Relaxed structures from a DFT study of the reaction Sb (second layer) + Ge (top layer) → Sb (top layer) + Ge (second layer) (direct exchange between the top two layers; the two bonded atoms swap places directly, with no adatom or vacancy to help) on clean Si(001)-2×1, with its top layer of Ge

They can include metastable forms and reference structures, such as a clean host or a free molecule. Learned potentials proposed many of the starting structures, and made any amorphous part.

A slab (Ge16H32SbSi95, net moment 1 μB), relaxed in r2SCAN+rVV10 with the first 64 atoms held:
144
Lattice="15.3748 0 0 0 15.3748 0 0 0 22.5" pbc="T T F"
H 1.922 0.789 6
H 5.766 0.789 6
H 9.609 0.789 6
H 13.453 0.789 6
H 1.922 3.055 6
H 5.766 3.055 6
H 9.609 3.055 6
H 13.453 3.055 6
H 1.922 4.633 6
H 5.766 4.633 6
H 9.609 4.633 6
H 13.453 4.633 6
H 1.922 6.899 6
H 5.766 6.899 6
H 9.609 6.899 6
H 13.453 6.899 6
H 1.922 8.476 6
H 5.766 8.476 6
H 9.609 8.476 6
H 13.453 8.476 6
H 1.922 10.742 6
H 5.766 10.742 6
H 9.609 10.742 6
H 13.453 10.742 6
H 1.922 12.32 6
H 5.766 12.32 6
H 9.609 12.32 6
H 13.453 12.32 6
H 1.922 14.586 6
H 5.766 14.586 6
H 9.609 14.586 6
H 13.453 14.586 6
Si 1.922 1.922 6.968
Si 5.766 1.922 6.968
Si 9.609 1.922 6.968
Si 13.453 1.922 6.968
Si 1.922 5.766 6.968
Si 5.766 5.766 6.968
Si 9.609 5.766 6.968
Si 13.453 5.766 6.968
Si 1.922 9.609 6.968
Si 5.766 9.609 6.968
Si 9.609 9.609 6.968
Si 13.453 9.609 6.968
Si 1.922 13.453 6.968
Si 5.766 13.453 6.968
Si 9.609 13.453 6.968
Si 13.453 13.453 6.968
Si 0 1.922 8.327
Si 3.844 1.922 8.327
Si 7.687 1.922 8.327
Si 11.531 1.922 8.327
Si 0 5.766 8.327
Si 3.844 5.766 8.327
Si 7.687 5.766 8.327
Si 11.531 5.766 8.327
Si 0 9.609 8.327
Si 3.844 9.609 8.327
Si 7.687 9.609 8.327
Si 11.531 9.609 8.327
Si 0 13.453 8.327
Si 3.844 13.453 8.327
Si 7.687 13.453 8.327
Si 11.531 13.453 8.327
Si 3.86 0.001 9.687
Si 7.638 0.001 9.686
Si 11.546 0.001 9.681
Si 15.328 0 9.681
Si 3.876 3.838 9.677
Si 7.669 3.843 9.679
Si 11.571 3.843 9.689
Si 15.347 3.843 9.682
Si 3.852 7.691 9.681
Si 7.65 7.685 9.69
Si 11.556 7.69 9.678
Si 15.321 7.688 9.684
Si 3.902 11.529 9.688
Si 7.681 11.532 9.686
Si 11.579 11.531 9.688
Si 15.365 11.531 9.684
Si 1.901 -0.001 10.965
Si 1.928 3.841 10.961
Si 9.614 3.841 10.974
Si 1.896 7.693 10.963
Si 9.608 7.707 10.966
Si 1.951 11.53 10.964
Si 9.631 11.522 10.976
Si 9.59 15.373 10.962
Si 5.777 3.813 11.097
Si 13.466 3.851 11.126
Si 5.74 7.713 11.11
Si 13.432 7.691 11.125
Si 5.8 11.522 11.124
Si 13.481 11.529 11.116
Si 5.746 15.369 11.126
Si 13.434 15.37 11.111
Si 1.92 1.923 12.299
Si 9.616 1.918 12.307
Si 1.887 5.766 12.289
Si 9.722 5.78 12.268
Si 1.934 9.611 12.306
Si 9.654 9.608 12.323
Si 1.929 13.453 12.301
Si 9.616 13.455 12.299
Si 5.619 5.752 12.431
Si 5.762 1.917 12.531
Si 13.462 1.915 12.502
Si 13.436 5.771 12.528
Si 5.798 9.611 12.544
Si 13.453 9.615 12.518
Si 5.776 13.444 12.52
Si 13.461 13.452 12.507
Si 7.764 1.712 13.804
Si 0.072 1.787 13.792
Si 11.477 2.027 13.788
Si 3.761 2.053 13.799
Si 3.707 5.634 13.794
Si 11.458 5.714 13.827
Si 0.056 5.898 13.792
Si 0.075 9.478 13.788
Si 7.813 9.485 13.817
Si 3.786 9.743 13.799
Si 11.471 9.696 13.798
Si 3.778 13.323 13.795
Si 11.471 13.32 13.787
Si 0.078 13.576 13.789
Si 7.775 13.563 13.793
Sb 7.734 5.892 13.927
Ge 0.919 3.844 14.601
Ge 2.896 7.705 14.609
Ge 0.938 11.525 14.602
Ge 8.684 11.537 14.585
Ge 2.908 15.37 14.603
Ge 10.605 15.357 14.606
Ge 8.792 3.632 14.708
Ge 10.843 7.723 14.972
Ge 3.3 3.842 15.417
Ge 11.158 3.843 15.401
Ge 0.514 7.689 15.408
Ge 3.32 11.533 15.409
Ge 11.05 11.522 15.383
Ge 8.221 15.322 15.428
Ge 0.526 15.368 15.405
Ge 8.362 7.888 15.629

A slab (Ge16H32SbSi95, net moment 1 μB), relaxed in r2SCAN+rVV10 with the first 64 atoms held:
144
Lattice="15.3748 0 0 0 15.3748 0 0 0 22.5" pbc="T T F"
H 1.922 0.789 6
H 5.766 0.789 6
H 9.609 0.789 6
H 13.453 0.789 6
H 1.922 3.055 6
H 5.766 3.055 6
H 9.609 3.055 6
H 13.453 3.055 6
H 1.922 4.633 6
H 5.766 4.633 6
H 9.609 4.633 6
H 13.453 4.633 6
H 1.922 6.899 6
H 5.766 6.899 6
H 9.609 6.899 6
H 13.453 6.899 6
H 1.922 8.476 6
H 5.766 8.476 6
H 9.609 8.476 6
H 13.453 8.476 6
H 1.922 10.742 6
H 5.766 10.742 6
H 9.609 10.742 6
H 13.453 10.742 6
H 1.922 12.32 6
H 5.766 12.32 6
H 9.609 12.32 6
H 13.453 12.32 6
H 1.922 14.586 6
H 5.766 14.586 6
H 9.609 14.586 6
H 13.453 14.586 6
Si 1.922 1.922 6.968
Si 5.766 1.922 6.968
Si 9.609 1.922 6.968
Si 13.453 1.922 6.968
Si 1.922 5.766 6.968
Si 5.766 5.766 6.968
Si 9.609 5.766 6.968
Si 13.453 5.766 6.968
Si 1.922 9.609 6.968
Si 5.766 9.609 6.968
Si 9.609 9.609 6.968
Si 13.453 9.609 6.968
Si 1.922 13.453 6.968
Si 5.766 13.453 6.968
Si 9.609 13.453 6.968
Si 13.453 13.453 6.968
Si 0 1.922 8.327
Si 3.844 1.922 8.327
Si 7.687 1.922 8.327
Si 11.531 1.922 8.327
Si 0 5.766 8.327
Si 3.844 5.766 8.327
Si 7.687 5.766 8.327
Si 11.531 5.766 8.327
Si 0 9.609 8.327
Si 3.844 9.609 8.327
Si 7.687 9.609 8.327
Si 11.531 9.609 8.327
Si 0 13.453 8.327
Si 3.844 13.453 8.327
Si 7.687 13.453 8.327
Si 11.531 13.453 8.327
Si 3.895 0 9.682
Si 7.677 0.001 9.683
Si 11.588 0 9.68
Si 15.364 -0.001 9.682
Si 3.854 3.842 9.681
Si 7.644 3.846 9.691
Si 11.547 3.843 9.683
Si 15.324 3.843 9.682
Si 3.889 7.689 9.682
Si 7.668 7.687 9.684
Si 11.577 7.687 9.69
Si 15.356 7.688 9.684
Si 3.858 11.531 9.684
Si 7.644 11.529 9.689
Si 11.548 11.532 9.683
Si 15.326 11.532 9.682
Si 1.947 -0.001 10.963
Si 9.639 0.003 10.956
Si 1.897 3.843 10.963
Si 9.596 3.851 10.977
Si 1.939 7.688 10.962
Si 9.62 7.69 10.972
Si 1.9 11.53 10.963
Si 9.596 11.526 10.973
Si 5.79 0.002 11.114
Si 5.738 3.838 11.113
Si 13.43 3.841 11.115
Si 5.782 7.693 11.117
Si 13.474 7.686 11.122
Si 5.743 11.532 11.118
Si 13.432 11.533 11.113
Si 13.482 15.373 11.116
Si 1.924 1.921 12.299
Si 9.62 1.92 12.298
Si 1.908 5.766 12.297
Si 9.627 5.779 12.31
Si 1.921 9.608 12.3
Si 9.613 9.603 12.314
Si 1.923 13.452 12.299
Si 9.617 13.459 12.293
Si 5.765 1.919 12.514
Si 13.457 1.918 12.509
Si 5.717 5.765 12.495
Si 13.444 5.759 12.513
Si 5.762 9.612 12.519
Si 13.449 9.616 12.508
Si 5.762 13.457 12.509
Si 13.454 13.452 12.513
Si 3.771 1.793 13.794
Si 11.47 1.783 13.793
Si 0.074 2.047 13.789
Si 7.767 2.015 13.781
Si 0.063 5.633 13.79
Ge 7.737 5.589 13.784
Si 3.747 5.898 13.793
Si 11.461 5.902 13.803
Si 3.767 9.48 13.794
Si 11.465 9.47 13.796
Si 0.068 9.738 13.788
Si 7.771 9.76 13.766
Si 0.074 13.322 13.79
Si 7.76 13.336 13.775
Si 3.771 13.584 13.793
Si 11.461 13.582 13.792
Ge 2.901 3.841 14.603
Ge 10.603 3.832 14.59
Ge 0.925 7.685 14.6
Ge 2.908 11.533 14.601
Ge 10.59 11.528 14.582
Ge 0.936 15.372 14.601
Ge 8.638 15.359 14.596
Sb 8.386 7.71 15.18
Ge 3.319 0.001 15.407
Ge 0.519 3.841 15.403
Ge 8.231 3.769 15.408
Ge 3.309 7.69 15.411
Ge 0.525 11.529 15.403
Ge 8.209 11.551 15.361
Ge 11.017 15.369 15.414
Ge 11.161 7.693 15.462

A slab (Ge16H32SbSi95, net moment 1 μB), relaxed in r2SCAN+rVV10 with the first 64 atoms held:
144
Lattice="15.3748 0 0 0 15.3748 0 0 0 22.5" pbc="T T F"
H 1.922 0.789 6
H 5.766 0.789 6
H 9.609 0.789 6
H 13.453 0.789 6
H 1.922 3.055 6
H 5.766 3.055 6
H 9.609 3.055 6
H 13.453 3.055 6
H 1.922 4.633 6
H 5.766 4.633 6
H 9.609 4.633 6
H 13.453 4.633 6
H 1.922 6.899 6
H 5.766 6.899 6
H 9.609 6.899 6
H 13.453 6.899 6
H 1.922 8.476 6
H 5.766 8.476 6
H 9.609 8.476 6
H 13.453 8.476 6
H 1.922 10.742 6
H 5.766 10.742 6
H 9.609 10.742 6
H 13.453 10.742 6
H 1.922 12.32 6
H 5.766 12.32 6
H 9.609 12.32 6
H 13.453 12.32 6
H 1.922 14.586 6
H 5.766 14.586 6
H 9.609 14.586 6
H 13.453 14.586 6
Si 1.922 1.922 6.968
Si 5.766 1.922 6.968
Si 9.609 1.922 6.968
Si 13.453 1.922 6.968
Si 1.922 5.766 6.968
Si 5.766 5.766 6.968
Si 9.609 5.766 6.968
Si 13.453 5.766 6.968
Si 1.922 9.609 6.968
Si 5.766 9.609 6.968
Si 9.609 9.609 6.968
Si 13.453 9.609 6.968
Si 1.922 13.453 6.968
Si 5.766 13.453 6.968
Si 9.609 13.453 6.968
Si 13.453 13.453 6.968
Si 0 1.922 8.327
Si 3.844 1.922 8.327
Si 7.687 1.922 8.327
Si 11.531 1.922 8.327
Si 0 5.766 8.327
Si 3.844 5.766 8.327
Si 7.687 5.766 8.327
Si 11.531 5.766 8.327
Si 0 9.609 8.327
Si 3.844 9.609 8.327
Si 7.687 9.609 8.327
Si 11.531 9.609 8.327
Si 0 13.453 8.327
Si 3.844 13.453 8.327
Si 7.687 13.453 8.327
Si 11.531 13.453 8.327
Si 3.902 0.001 9.687
Si 7.68 -0.001 9.686
Si 11.579 0 9.688
Si 15.365 0 9.684
Si 3.853 3.84 9.681
Si 7.65 3.847 9.69
Si 11.556 3.841 9.679
Si 15.322 3.843 9.684
Si 3.876 7.692 9.677
Si 7.669 7.688 9.679
Si 11.571 7.688 9.69
Si 15.348 7.688 9.682
Si 3.861 11.531 9.687
Si 7.638 11.53 9.686
Si 11.547 11.53 9.681
Si 15.328 11.532 9.681
Si 1.951 0 10.964
Si 9.631 0.01 10.976
Si 1.897 3.838 10.963
Si 9.608 3.822 10.967
Si 1.929 7.69 10.961
Si 9.614 7.69 10.974
Si 1.901 11.532 10.965
Si 9.59 11.534 10.962
Si 5.8 0.008 11.124
Si 13.482 0.002 11.116
Si 5.741 3.817 11.11
Si 13.433 3.839 11.125
Si 5.776 7.718 11.097
Si 13.467 7.679 11.126
Si 5.746 11.537 11.126
Si 13.434 11.535 11.111
Si 1.934 1.92 12.305
Si 9.657 1.922 12.325
Si 1.887 5.766 12.289
Si 9.727 5.75 12.266
Si 1.921 9.609 12.299
Si 9.62 9.615 12.306
Si 1.929 13.454 12.302
Si 9.617 13.452 12.298
Si 5.62 5.779 12.432
Si 5.799 1.919 12.544
Si 13.453 1.915 12.518
Si 13.438 5.76 12.529
Si 5.763 9.614 12.529
Si 13.464 9.615 12.501
Si 5.776 13.461 12.521
Si 13.461 13.453 12.508
Si 3.787 1.792 13.797
Si 11.472 1.836 13.801
Si 0.077 2.049 13.787
Si 7.813 2.043 13.817
Si 0.058 5.629 13.795
Si 11.459 5.816 13.828
Si 3.707 5.9 13.794
Si 3.762 9.482 13.798
Si 11.479 9.507 13.788
Si 0.074 9.74 13.793
Si 7.766 9.817 13.8
Si 0.078 13.325 13.79
Si 7.776 13.342 13.793
Si 3.779 13.586 13.796
Si 11.471 13.589 13.787
Sb 7.737 5.631 13.923
Ge 0.938 0.002 14.602
Ge 2.894 3.829 14.606
Ge 0.92 7.683 14.602
Ge 2.91 11.539 14.605
Ge 10.606 11.552 14.605
Ge 8.686 15.367 14.586
Ge 8.796 7.893 14.696
Ge 10.847 3.809 14.976
Ge 3.321 0.001 15.409
Ge 11.052 0.01 15.385
Ge 0.514 3.837 15.409
Ge 3.302 7.692 15.417
Ge 11.161 7.69 15.4
Ge 0.527 11.534 15.406
Ge 8.222 11.581 15.425
Ge 8.368 3.64 15.627

A slab (Ge16H32SbSi95, net moment 1 μB), relaxed in r2SCAN+rVV10 with the first 64 atoms held:
144
Lattice="15.3748 0 0 0 15.3748 0 0 0 22.5" pbc="T T F"
H 1.922 0.789 6
H 5.766 0.789 6
H 9.609 0.789 6
H 13.453 0.789 6
H 1.922 3.055 6
H 5.766 3.055 6
H 9.609 3.055 6
H 13.453 3.055 6
H 1.922 4.633 6
H 5.766 4.633 6
H 9.609 4.633 6
H 13.453 4.633 6
H 1.922 6.899 6
H 5.766 6.899 6
H 9.609 6.899 6
H 13.453 6.899 6
H 1.922 8.476 6
H 5.766 8.476 6
H 9.609 8.476 6
H 13.453 8.476 6
H 1.922 10.742 6
H 5.766 10.742 6
H 9.609 10.742 6
H 13.453 10.742 6
H 1.922 12.32 6
H 5.766 12.32 6
H 9.609 12.32 6
H 13.453 12.32 6
H 1.922 14.586 6
H 5.766 14.586 6
H 9.609 14.586 6
H 13.453 14.586 6
Si 1.922 1.922 6.968
Si 5.766 1.922 6.968
Si 9.609 1.922 6.968
Si 13.453 1.922 6.968
Si 1.922 5.766 6.968
Si 5.766 5.766 6.968
Si 9.609 5.766 6.968
Si 13.453 5.766 6.968
Si 1.922 9.609 6.968
Si 5.766 9.609 6.968
Si 9.609 9.609 6.968
Si 13.453 9.609 6.968
Si 1.922 13.453 6.968
Si 5.766 13.453 6.968
Si 9.609 13.453 6.968
Si 13.453 13.453 6.968
Si 0 1.922 8.327
Si 3.844 1.922 8.327
Si 7.687 1.922 8.327
Si 11.531 1.922 8.327
Si 0 5.766 8.327
Si 3.844 5.766 8.327
Si 7.687 5.766 8.327
Si 11.531 5.766 8.327
Si 0 9.609 8.327
Si 3.844 9.609 8.327
Si 7.687 9.609 8.327
Si 11.531 9.609 8.327
Si 0 13.453 8.327
Si 3.844 13.453 8.327
Si 7.687 13.453 8.327
Si 11.531 13.453 8.327
Si 3.894 -0.001 9.684
Si 11.578 -0.001 9.686
Si 15.361 0 9.683
Si 3.857 3.842 9.683
Si 7.647 3.845 9.687
Si 11.557 3.843 9.677
Si 15.323 3.843 9.686
Si 3.888 7.69 9.681
Si 7.673 7.688 9.682
Si 11.575 7.688 9.687
Si 15.356 7.688 9.683
Si 3.858 11.531 9.685
Si 7.635 11.531 9.685
Si 11.542 11.531 9.684
Si 15.324 11.531 9.683
Si 7.675 15.373 9.682
Si 1.945 0 10.964
Si 9.626 0.005 10.969
Si 1.9 3.842 10.964
Si 9.607 3.845 10.956
Si 1.94 7.688 10.962
Si 9.624 7.685 10.971
Si 1.898 11.531 10.964
Si 9.583 11.531 10.967
Si 13.477 0 11.118
Si 5.746 3.84 11.114
Si 13.431 3.843 11.126
Si 5.785 7.696 11.111
Si 13.473 7.685 11.121
Si 5.741 11.53 11.123
Si 13.429 11.531 11.116
Si 5.792 15.371 11.115
Si 1.925 1.921 12.302
Si 9.656 1.934 12.29
Si 1.911 5.766 12.298
Si 9.667 5.754 12.286
Si 1.921 9.609 12.3
Si 9.612 9.609 12.305
Si 1.923 13.453 12.3
Si 9.612 13.455 12.303
Si 5.76 1.918 12.511
Si 13.449 1.916 12.517
Si 5.717 5.77 12.491
Si 13.443 5.768 12.522
Si 5.767 9.608 12.522
Si 13.456 9.611 12.51
Si 5.767 13.453 12.519
Si 13.456 13.452 12.512
Si 7.79 1.956 13.736
Si 3.772 1.793 13.799
Si 11.452 1.817 13.789
Si 0.072 2.049 13.789
Si 0.066 5.634 13.791
Ge 7.759 5.728 13.76
Si 3.75 5.9 13.795
Si 11.448 5.867 13.796
Si 3.768 9.48 13.795
Si 11.466 9.488 13.793
Si 0.073 9.737 13.792
Si 7.764 9.764 13.802
Si 0.075 13.323 13.792
Si 7.761 13.307 13.799
Si 3.77 13.583 13.794
Si 11.464 13.577 13.792
Ge 0.934 0 14.602
Ge 2.902 3.843 14.604
Ge 0.928 7.684 14.603
Ge 8.702 7.771 14.643
Ge 2.907 11.532 14.602
Ge 10.599 11.533 14.604
Ge 8.686 15.317 14.605
Ge 10.981 3.837 14.971
Ge 11.055 0.004 15.394
Ge 0.519 3.841 15.405
Ge 3.31 7.691 15.412
Ge 11.078 7.687 15.402
Ge 0.526 11.53 15.406
Ge 8.216 11.537 15.419
Ge 3.316 15.373 15.409
Sb 8.309 3.801 15.487
